Relaxed structures from a DFT study of InMe3 adsorbed on fluorinated monoclinic HfO2(-111), with 18.3 F per nm²

They can include metastable forms and reference structures, such as a clean host or a free molecule. Learned potentials proposed many of the starting structures, and made any amorphous part.

A slab (C3F48H9Hf36InO48), relaxed in r2SCAN+rVV10 with the first 48 atoms held:
145
Lattice="11.8704 0 0 -4.9449 11.0328 0 0 0 32" pbc="T T F"
F 9.338 1.95 5.002
F 3.736 5.632 5
F -1.868 9.308 5
F 0.893 5.012 5.549
F 6.496 1.331 5.55
F 7.156 8.689 5.55
F 2.478 2.905 5.79
F 8.741 6.584 5.793
F 3.136 10.257 5.793
F -0.059 2.375 5.91
F 6.208 6.051 5.912
F 0.603 9.726 5.913
F 7.902 3.656 6.112
F 2.297 7.333 6.113
F -3.308 11.009 6.113
F 10.588 0.273 6.436
F 4.982 3.952 6.436
F -0.624 7.63 6.437
O 4.238 0.622 6.831
Hf 9.644 2.478 6.787
O -1.368 4.301 6.831
Hf 4.039 6.155 6.787
O 4.898 7.978 6.832
Hf -1.566 9.832 6.787
Hf 6.326 0.195 7.047
Hf 0.721 3.875 7.045
Hf 6.986 7.552 7.046
Hf 3.796 2.488 7.232
Hf -1.809 6.166 7.234
Hf 4.457 9.844 7.234
F 8.348 0.873 7.5
F 2.743 4.551 7.499
F -2.862 8.229 7.502
Hf 0.484 0.349 7.714
Hf 6.749 4.027 7.713
Hf 1.143 7.705 7.713
F 1.806 2.053 7.871
O 5.873 2.157 7.941
F 8.072 5.729 7.873
O 0.267 5.835 7.941
F 2.467 9.407 7.875
O 6.533 9.512 7.942
O -0.677 2.062 8.205
O 5.588 5.74 8.205
O -0.017 9.419 8.206
O 8.494 3.226 8.455
O 2.889 6.904 8.455
O -2.716 10.583 8.455
O 3.814 2.934 9.177
O -1.78 6.625 9.172
O 4.485 10.293 9.166
O 6.61 0.205 9.484
O 1.03 3.889 9.516
O 7.269 7.563 9.509
O 0.219 0.267 9.813
O 6.478 3.941 9.816
O 0.887 7.604 9.78
Hf 5.497 1.964 10.095
Hf -0.102 5.659 10.121
Hf 6.153 9.338 10.11
O 4.186 0.413 10.159
O -1.395 4.084 10.156
Hf -0.276 2.328 10.285
Hf 5.977 6.01 10.319
O 4.851 7.782 10.258
Hf 0.365 9.66 10.328
Hf 8.541 3.492 10.47
Hf 2.914 7.164 10.516
Hf -2.673 10.857 10.487
O 9.661 1.697 10.587
O 4.038 5.375 10.597
O -1.567 9.044 10.621
Hf 8.362 0.128 10.708
Hf 2.769 3.792 10.748
Hf -2.838 7.458 10.729
O 1.755 1.854 11.039
O 8.028 5.526 11.002
O 2.438 9.234 10.985
O 7.259 1.93 11.328
O -3.961 9.291 11.346
O 1.645 5.606 11.389
O 5.072 10.183 11.638
O 4.441 2.783 11.655
O -1.254 6.344 11.657
F 0.471 8.017 12.216
O -0.175 2.786 12.341
O 0.522 10.392 12.297
O 6.134 6.456 12.354
O 8.931 3.697 12.545
O 2.643 0.067 12.592
O 3.168 7.415 12.676
O 8.015 0.011 12.878
F 0.064 0.187 12.905
O 2.426 3.64 12.92
O -3.135 7.382 12.906
F 6.429 3.824 12.959
Hf 7.811 5.489 13.096
Hf 2.068 9.184 13.058
Hf 1.486 1.777 13.161
F 6.223 8.819 13.465
F 5.636 1.51 13.617
Hf 7.705 2.052 13.551
Hf 4.462 3.367 13.625
F 0.088 5.16 13.611
Hf -1.018 7.18 13.58
Hf -3.542 9.412 13.554
Hf 5.048 10.731 13.623
O 4.215 5.281 13.666
Hf 2.203 5.678 13.667
O 9.715 1.661 13.868
Hf -1.318 3.476 13.906
O -1.506 9.07 13.872
Hf -0.657 10.88 13.972
F -2.212 5.463 14.138
Hf 4.997 7.135 14.118
F 1.047 7.363 14.281
F 3.851 9.167 14.32
F 3.288 1.81 14.362
F 1.625 0.081 14.728
F 0.378 2.443 14.718
F 6.702 5.965 14.713
F 1.093 9.872 14.681
F 8.119 3.688 14.758
F 3.22 6.859 15.134
F 7.532 1.145 15.231
F -3.781 8.522 15.218
F 5.32 3.344 15.345
F 1.965 4.669 15.296
F 5.941 10.618 15.304
F 5.473 7.755 15.84
F -1.326 3.802 15.882
C -1.055 6.963 15.862
F -0.753 11 15.864
H -0.454 6.059 16.012
H -2.119 6.879 16.109
H -0.604 7.794 16.404
H 7.668 4.385 17.081
H 7.734 6.149 17.293
H 0.893 4.52 17.714
In -1.701 5.078 17.721
C 8.052 5.191 17.704
C 0.237 4.806 18.536
H 7.665 5.088 18.717
H 0.588 5.739 18.974
H 0.234 4.027 19.296

A slab (C3F48H9Hf36InO48), relaxed in r2SCAN+rVV10 with the first 48 atoms held:
145
Lattice="11.8704 0 0 -4.9449 11.0328 0 0 0 32" pbc="T T F"
F 9.338 1.95 5.002
F 3.736 5.632 5
F -1.868 9.308 5
F 0.893 5.012 5.549
F 6.496 1.331 5.55
F 7.156 8.689 5.55
F 2.478 2.905 5.79
F 8.741 6.584 5.793
F 3.136 10.257 5.793
F -0.059 2.375 5.91
F 6.208 6.051 5.912
F 0.603 9.726 5.913
F 7.902 3.656 6.112
F 2.297 7.333 6.113
F -3.308 11.009 6.113
F 10.588 0.273 6.436
F 4.982 3.952 6.436
F -0.624 7.63 6.437
O 4.238 0.622 6.831
Hf 9.644 2.478 6.787
O -1.368 4.301 6.831
Hf 4.039 6.155 6.787
O 4.898 7.978 6.832
Hf -1.566 9.832 6.787
Hf 6.326 0.195 7.047
Hf 0.721 3.875 7.045
Hf 6.986 7.552 7.046
Hf 3.796 2.488 7.232
Hf -1.809 6.166 7.234
Hf 4.457 9.844 7.234
F 8.348 0.873 7.5
F 2.743 4.551 7.499
F -2.862 8.229 7.502
Hf 0.484 0.349 7.714
Hf 6.749 4.027 7.713
Hf 1.143 7.705 7.713
F 1.806 2.053 7.871
O 5.873 2.157 7.941
F 8.072 5.729 7.873
O 0.267 5.835 7.941
F 2.467 9.407 7.875
O 6.533 9.512 7.942
O -0.677 2.062 8.205
O 5.588 5.74 8.205
O -0.017 9.419 8.206
O 8.494 3.226 8.455
O 2.889 6.904 8.455
O -2.716 10.583 8.455
O 3.799 2.906 9.172
O -1.805 6.561 9.201
O 4.471 10.227 9.178
O 6.603 0.2 9.475
O 0.97 3.912 9.501
O 7.286 7.548 9.537
O 0.21 0.231 9.815
O 6.466 3.909 9.806
O 0.866 7.605 9.823
Hf 5.474 1.981 10.106
Hf 6.185 9.311 10.088
O 4.214 0.417 10.249
Hf -0.136 5.667 10.157
Hf -0.309 2.306 10.288
O -1.413 4.086 10.329
Hf 5.976 5.968 10.301
O 4.892 7.762 10.311
Hf 0.364 9.664 10.289
O -1.587 9.05 10.422
O 9.59 1.653 10.477
Hf 8.518 3.441 10.484
O 4.005 5.361 10.474
Hf 2.924 7.14 10.506
Hf -2.663 10.84 10.521
Hf 8.339 0.095 10.695
Hf 2.735 3.816 10.71
Hf -2.814 7.478 10.785
O 1.717 1.88 10.932
O 8.023 5.455 11.002
O 2.434 9.2 10.991
O 7.19 1.871 11.366
O 1.633 5.607 11.373
O -3.951 9.275 11.384
O 5.139 10.234 11.64
O 4.446 2.894 11.667
O -1.194 6.548 11.749
O -0.371 2.396 12.337
O 5.915 5.999 12.361
O 0.451 9.95 12.357
O 2.764 0.299 12.578
O 8.808 3.525 12.604
O 3.312 7.395 12.584
O 2.322 3.607 12.82
O 8.433 7.159 12.825
O 3.092 10.959 12.859
Hf 1.444 1.774 13.044
F 0.752 7.471 13.033
F -4.712 11.007 13.036
Hf 7.693 5.298 13.083
O -1.842 8.941 13.061
Hf 2.155 9.082 13.098
F -0.085 4.685 13.234
F 6.108 8.428 13.212
F 6.34 3.597 13.353
F 5.389 1.3 13.568
Hf 7.633 1.869 13.59
Hf -3.757 9.093 13.626
Hf 5.148 10.601 13.571
Hf 4.264 3.235 13.663
Hf 1.789 5.57 13.748
Hf -1.316 7.148 13.761
O 3.889 5.153 13.963
Hf 4.792 6.908 14.004
Hf -0.779 10.502 14.013
O 9.643 1.408 14.069
Hf -1.422 3.285 14.077
F -2.314 5.382 14.231
F 3.961 9.15 14.367
F 3.002 1.882 14.527
F 0.305 2.114 14.699
F 6.66 5.946 14.701
F 1.334 9.938 14.687
F 2.549 7.146 14.837
F 8.322 3.41 14.884
F -2.812 10.428 14.859
F 0.107 6.268 14.96
F -0.609 8.644 15.03
F 6.485 9.919 14.992
F -3.026 7.824 15.072
F 1.77 4.369 15.234
F 7.241 1.173 15.322
F 5.049 3.196 15.524
F 4.999 7.354 15.842
F -1.138 3.759 15.886
H 5.318 0.839 16
C 4.441 0.214 16.19
H 3.502 0.701 16.447
H -0.253 10.436 16.871
H 2.301 2.918 17.117
H 7.485 2.875 17.436
In 4.879 2.347 17.635
C 2.878 2.947 18.04
H 7.285 1.253 18.117
C 6.936 2.283 18.167
H 2.858 3.96 18.438
H 2.434 2.268 18.768
H 7.094 2.683 19.166

A slab (C3F48H9Hf36InO48), relaxed in r2SCAN+rVV10 with the first 48 atoms held:
145
Lattice="11.8704 0 0 -4.9449 11.0328 0 0 0 32" pbc="T T F"
F 9.338 1.95 5.002
F 3.736 5.632 5
F -1.868 9.308 5
F 0.893 5.012 5.549
F 6.496 1.331 5.55
F 7.156 8.689 5.55
F 2.478 2.905 5.79
F 8.741 6.584 5.793
F 3.136 10.257 5.793
F -0.059 2.375 5.91
F 6.208 6.051 5.912
F 0.603 9.726 5.913
F 7.902 3.656 6.112
F 2.297 7.333 6.113
F -3.308 11.009 6.113
F 10.588 0.273 6.436
F 4.982 3.952 6.436
F -0.624 7.63 6.437
O 4.238 0.622 6.831
Hf 9.644 2.478 6.787
O -1.368 4.301 6.831
Hf 4.039 6.155 6.787
O 4.898 7.978 6.832
Hf -1.566 9.832 6.787
Hf 6.326 0.195 7.047
Hf 0.721 3.875 7.045
Hf 6.986 7.552 7.046
Hf 3.796 2.488 7.232
Hf -1.809 6.166 7.234
Hf 4.457 9.844 7.234
F 8.348 0.873 7.5
F 2.743 4.551 7.499
F -2.862 8.229 7.502
Hf 0.484 0.349 7.714
Hf 6.749 4.027 7.713
Hf 1.143 7.705 7.713
F 1.806 2.053 7.871
O 5.873 2.157 7.941
F 8.072 5.729 7.873
O 0.267 5.835 7.941
F 2.467 9.407 7.875
O 6.533 9.512 7.942
O -0.677 2.062 8.205
O 5.588 5.74 8.205
O -0.017 9.419 8.206
O 8.494 3.226 8.455
O 2.889 6.904 8.455
O -2.716 10.583 8.455
O 3.81 2.894 9.175
O -1.786 6.6 9.169
O 4.466 10.256 9.191
O 6.621 0.199 9.526
O 0.994 3.897 9.489
O 7.264 7.575 9.519
O 0.215 0.26 9.819
O 6.474 3.906 9.813
O 0.873 7.612 9.824
Hf 5.501 1.972 10.12
Hf -0.128 5.667 10.128
O -1.419 4.098 10.222
Hf 6.146 9.353 10.15
O 4.209 0.429 10.287
Hf -0.296 2.328 10.274
Hf 5.972 5.991 10.268
O 4.873 7.768 10.297
Hf 0.397 9.681 10.325
O 9.633 1.679 10.537
Hf 8.533 3.451 10.479
O 4.007 5.366 10.481
Hf 2.921 7.151 10.498
O -1.559 9.056 10.528
Hf -2.668 10.837 10.503
Hf 2.767 3.808 10.71
Hf -2.827 7.487 10.71
Hf 8.404 0.069 10.797
O 8.015 5.507 10.94
O 1.748 1.871 10.976
O 2.444 9.171 11.04
O 7.25 1.874 11.398
O 1.621 5.587 11.36
O -3.93 9.302 11.369
O 4.465 2.904 11.662
O -1.216 6.487 11.684
O 5.109 10.202 11.696
O -0.244 2.72 12.325
O 5.934 6.083 12.326
O 0.509 10.044 12.353
O 2.571 0.094 12.622
O 8.861 3.7 12.581
O 3.257 7.301 12.607
O 8.552 7.268 12.775
O 2.376 3.655 12.861
Hf 1.467 1.822 13.042
Hf 7.718 5.421 13.007
F 0.708 7.409 13.046
O 3.071 10.893 12.989
F 0.143 0.122 13.065
F 6.222 8.479 13.241
Hf 2.13 9.056 13.16
F 6.436 3.669 13.269
F 5.441 1.356 13.435
F -0.138 5.03 13.52
O -1.501 8.947 13.512
Hf 7.642 1.854 13.579
Hf 1.959 5.664 13.61
Hf -3.568 9.267 13.606
O 9.701 1.516 13.68
Hf 4.375 3.323 13.688
Hf -1.323 7.026 13.726
Hf 5.195 10.626 13.862
Hf -1.434 3.362 13.972
O 3.966 5.231 14.002
Hf 4.895 6.993 14.002
Hf -0.721 10.732 14.052
F 4.004 9.011 14.317
F 3.134 1.818 14.39
F 9.425 5.373 14.361
F 0.32 2.204 14.679
F 6.703 6.006 14.663
F 0.96 9.544 14.724
F 2.406 7.254 14.823
F 8.404 3.225 14.921
F -3.069 7.891 15.045
F 6.813 9.821 14.991
F -2.706 10.564 14.96
F 7.133 1.018 15.211
F 1.677 4.654 15.218
F 5.196 3.147 15.405
F -0.327 6.866 15.351
F 4.509 0.177 15.861
F -1.218 3.615 15.937
F 4.991 7.314 15.868
H 10.806 0.767 16.029
C 9.86 0.203 16.065
H 8.97 0.807 16.225
H 5.01 10.429 16.793
H 7.791 2.667 17.4
H 1.121 2.763 17.436
H 0.913 1.006 17.631
In 10.408 2.273 17.765
C 0.626 1.984 18.017
C 8.423 2.812 18.275
H 8.401 3.86 18.571
H 0.919 2.062 19.062
H 8.061 2.194 19.095

A slab (C3F48H9Hf36InO48), relaxed in r2SCAN+rVV10 with the first 48 atoms held:
145
Lattice="11.8704 0 0 -4.9449 11.0328 0 0 0 32" pbc="T T F"
F 9.338 1.95 5.002
F 3.736 5.632 5
F -1.868 9.308 5
F 0.893 5.012 5.549
F 6.496 1.331 5.55
F 7.156 8.689 5.55
F 2.478 2.905 5.79
F 8.741 6.584 5.793
F 3.136 10.257 5.793
F -0.059 2.375 5.91
F 6.208 6.051 5.912
F 0.603 9.726 5.913
F 7.902 3.656 6.112
F 2.297 7.333 6.113
F -3.308 11.009 6.113
F 10.588 0.273 6.436
F 4.982 3.952 6.436
F -0.624 7.63 6.437
O 4.238 0.622 6.831
Hf 9.644 2.478 6.787
O -1.368 4.301 6.831
Hf 4.039 6.155 6.787
O 4.898 7.978 6.832
Hf -1.566 9.832 6.787
Hf 6.326 0.195 7.047
Hf 0.721 3.875 7.045
Hf 6.986 7.552 7.046
Hf 3.796 2.488 7.232
Hf -1.809 6.166 7.234
Hf 4.457 9.844 7.234
F 8.348 0.873 7.5
F 2.743 4.551 7.499
F -2.862 8.229 7.502
Hf 0.484 0.349 7.714
Hf 6.749 4.027 7.713
Hf 1.143 7.705 7.713
F 1.806 2.053 7.871
O 5.873 2.157 7.941
F 8.072 5.729 7.873
O 0.267 5.835 7.941
F 2.467 9.407 7.875
O 6.533 9.512 7.942
O -0.677 2.062 8.205
O 5.588 5.74 8.205
O -0.017 9.419 8.206
O 8.494 3.226 8.455
O 2.889 6.904 8.455
O -2.716 10.583 8.455
O 3.805 2.904 9.193
O -1.79 6.575 9.176
O 4.48 10.282 9.165
O 6.605 0.22 9.521
O 1.021 3.879 9.534
O 7.259 7.569 9.486
O 0.214 0.261 9.821
O 6.479 3.939 9.82
O 0.871 7.586 9.814
Hf -0.101 5.652 10.123
Hf 6.136 9.342 10.123
Hf 5.481 2 10.158
O 4.846 7.774 10.22
O 4.211 0.408 10.283
Hf -0.265 2.33 10.313
O -1.398 4.112 10.278
Hf 5.973 6.008 10.29
Hf 0.373 9.671 10.263
O 9.655 1.707 10.524
Hf 8.537 3.486 10.496
Hf 2.934 7.133 10.484
O -1.591 9.04 10.486
Hf -2.683 10.823 10.493
O 4.034 5.353 10.56
Hf 8.387 0.138 10.709
Hf -2.839 7.487 10.707
Hf 2.807 3.743 10.809
O 2.421 9.184 10.943
O 1.779 1.813 11.05
O 8.022 5.547 10.975
O -3.987 9.26 11.344
O 7.287 1.95 11.364
O 1.649 5.564 11.405
O 4.425 2.8 11.71
O -1.136 6.579 11.667
O 5.049 10.165 11.672
O -0.151 2.726 12.341
O 6.04 6.434 12.331
O 0.353 9.799 12.319
O 8.852 3.773 12.634
O 3.229 7.353 12.604
O -2.354 10.943 12.587
O 2.961 10.963 12.774
O -3.219 7.35 12.861
F 0.048 0.087 12.996
O 2.393 3.572 13.004
F 6.423 3.831 12.966
Hf 7.721 5.522 13.044
Hf 2.133 9.107 13.009
Hf 1.485 1.7 13.143
F 0.827 7.374 13.303
F 5.651 1.165 13.359
F -0.127 5.06 13.447
O 9.744 1.601 13.468
F 6.137 8.752 13.522
Hf 7.683 1.949 13.606
Hf 2.092 5.573 13.552
Hf -3.64 9.367 13.594
O 4.121 5.2 13.748
Hf -1.232 7.019 13.686
Hf 4.955 10.711 13.713
Hf 4.572 3.293 13.908
Hf -1.36 3.394 13.982
O -1.629 8.927 14.01
Hf -0.682 10.675 13.971
Hf 4.865 7.06 14.075
F 3.381 1.612 14.158
F 3.816 9.08 14.348
F -2.456 5.49 14.371
F 0.311 2.26 14.713
F 6.594 5.841 14.69
F 1.107 9.688 14.661
F -3.249 11.014 14.785
F 8.162 0.578 15.04
F 6.271 2.697 14.992
F 8.662 3.168 15.003
F 2.826 6.916 14.952
F 7.973 8.381 15.21
F 1.511 4.774 15.261
F 5.958 10.644 15.337
F -0.458 6.816 15.429
F -0.63 11.022 15.836
F -0.989 4.002 15.854
F 5.174 7.473 15.891
C 3.883 3.42 16.037
H 2.837 3.133 16.147
H 4.026 4.41 16.486
H 4.455 2.695 16.623
H 1.458 1.555 17.023
In 0.714 4.155 17.339
H 1.502 6.696 17.409
H -0.254 1.662 17.462
C 0.741 2.054 17.672
H -0.17 6.6 17.985
C 0.816 6.146 18.052
H 1.002 1.855 18.71
H 1.17 6.164 19.081

A slab (C3F48H9Hf36InO48), relaxed in r2SCAN+rVV10 with the first 48 atoms held:
145
Lattice="11.8704 0 0 -4.9449 11.0328 0 0 0 32" pbc="T T F"
F 9.338 1.95 5.002
F 3.736 5.632 5
F -1.868 9.308 5
F 0.893 5.012 5.549
F 6.496 1.331 5.55
F 7.156 8.689 5.55
F 2.478 2.905 5.79
F 8.741 6.584 5.793
F 3.136 10.257 5.793
F -0.059 2.375 5.91
F 6.208 6.051 5.912
F 0.603 9.726 5.913
F 7.902 3.656 6.112
F 2.297 7.333 6.113
F -3.308 11.009 6.113
F 10.588 0.273 6.436
F 4.982 3.952 6.436
F -0.624 7.63 6.437
O 4.238 0.622 6.831
Hf 9.644 2.478 6.787
O -1.368 4.301 6.831
Hf 4.039 6.155 6.787
O 4.898 7.978 6.832
Hf -1.566 9.832 6.787
Hf 6.326 0.195 7.047
Hf 0.721 3.875 7.045
Hf 6.986 7.552 7.046
Hf 3.796 2.488 7.232
Hf -1.809 6.166 7.234
Hf 4.457 9.844 7.234
F 8.348 0.873 7.5
F 2.743 4.551 7.499
F -2.862 8.229 7.502
Hf 0.484 0.349 7.714
Hf 6.749 4.027 7.713
Hf 1.143 7.705 7.713
F 1.806 2.053 7.871
O 5.873 2.157 7.941
F 8.072 5.729 7.873
O 0.267 5.835 7.941
F 2.467 9.407 7.875
O 6.533 9.512 7.942
O -0.677 2.062 8.205
O 5.588 5.74 8.205
O -0.017 9.419 8.206
O 8.494 3.226 8.455
O 2.889 6.904 8.455
O -2.716 10.583 8.455
O 3.814 2.898 9.175
O -1.785 6.604 9.165
O 4.466 10.261 9.195
O 6.626 0.202 9.535
O 0.994 3.892 9.485
O 7.265 7.575 9.521
O 0.213 0.261 9.82
O 6.477 3.909 9.814
O 0.874 7.617 9.82
Hf 5.504 1.975 10.123
Hf -0.129 5.665 10.123
O -1.419 4.096 10.22
Hf 6.142 9.355 10.159
O 4.207 0.434 10.279
Hf -0.293 2.331 10.29
Hf 5.978 5.993 10.262
O 4.871 7.764 10.282
Hf 0.396 9.685 10.314
Hf 8.539 3.455 10.484
O 4.014 5.362 10.486
Hf 2.921 7.145 10.492
O -1.556 9.063 10.524
Hf -2.673 10.841 10.496
O 9.639 1.675 10.56
Hf 2.766 3.809 10.706
Hf -2.824 7.493 10.709
Hf 8.412 0.066 10.81
O 8.026 5.506 10.943
O 1.757 1.87 10.975
O 2.439 9.168 11.05
O 1.618 5.583 11.343
O 7.254 1.887 11.405
O -3.923 9.306 11.364
O 4.469 2.902 11.666
O -1.216 6.487 11.671
O 5.085 10.155 11.711
O -0.226 2.757 12.331
O 5.959 6.122 12.318
O 0.509 10.082 12.342
O 2.586 0.096 12.634
O 8.834 3.675 12.604
O 3.251 7.266 12.587
O 8.566 7.286 12.774
O 2.387 3.673 12.86
F 0.157 0.154 12.966
Hf 1.456 1.845 13.043
Hf 7.739 5.43 13.009
F 0.708 7.442 12.995
O 3.053 10.928 13.005
Hf 2.146 9.055 13.144
F 6.432 3.697 13.303
F 5.479 1.383 13.447
F 6.312 8.52 13.36
F -0.128 5.075 13.522
O -1.466 8.957 13.467
Hf 7.698 1.896 13.552
Hf 1.966 5.69 13.593
Hf -3.527 9.305 13.606
O 9.727 1.523 13.749
Hf 4.373 3.342 13.685
Hf -1.31 7.034 13.713
Hf 5.232 10.649 13.909
O 3.977 5.25 14.01
Hf 4.924 6.998 13.971
Hf -0.699 10.75 13.982
Hf -1.4 3.383 14.075
F 4.041 8.967 14.157
F 9.422 5.403 14.348
F 3.149 1.813 14.37
F 0.329 2.165 14.69
F 6.712 6.01 14.661
F 0.97 9.616 14.714
F 2.355 7.338 14.784
F 8.431 3.24 14.952
F -3.048 7.934 15.039
F 6.932 10.053 14.993
F -2.548 10.524 15.004
F 1.708 4.704 15.21
F 7.117 1.099 15.261
F -0.307 6.967 15.337
F 5.146 3.138 15.428
F 4.975 7.344 15.836
F 4.616 0.327 15.854
F -1.091 3.797 15.891
C 4.543 10.775 16.038
H 3.497 10.49 16.15
H 9.634 0.732 16.487
H 5.115 10.049 16.623
H 2.095 8.927 17.013
In 6.315 0.497 17.341
H 7.087 3.044 17.398
H 0.401 9.041 17.515
C 1.405 9.431 17.685
C 6.414 2.49 18.05
H 5.423 2.937 17.997
H 1.704 9.236 18.714
H 6.781 2.51 19.075

The free adsorbate (C3H9In), relaxed in r2SCAN+rVV10:
13
C3H9In
In -0.009 -0.026 0.011
C 1.602 -0.871 1.193
H 2.024 -0.093 1.833
H 2.403 -1.236 0.549
H 1.255 -1.685 1.827
C -2.091 -0.453 0.445
H -2.503 -1.092 -0.339
H -2.673 0.469 0.455
H -2.21 -0.96 1.401
C 0.481 1.302 -1.633
H -0.347 1.393 -2.336
H 1.365 0.954 -2.166
H 0.702 2.297 -1.239
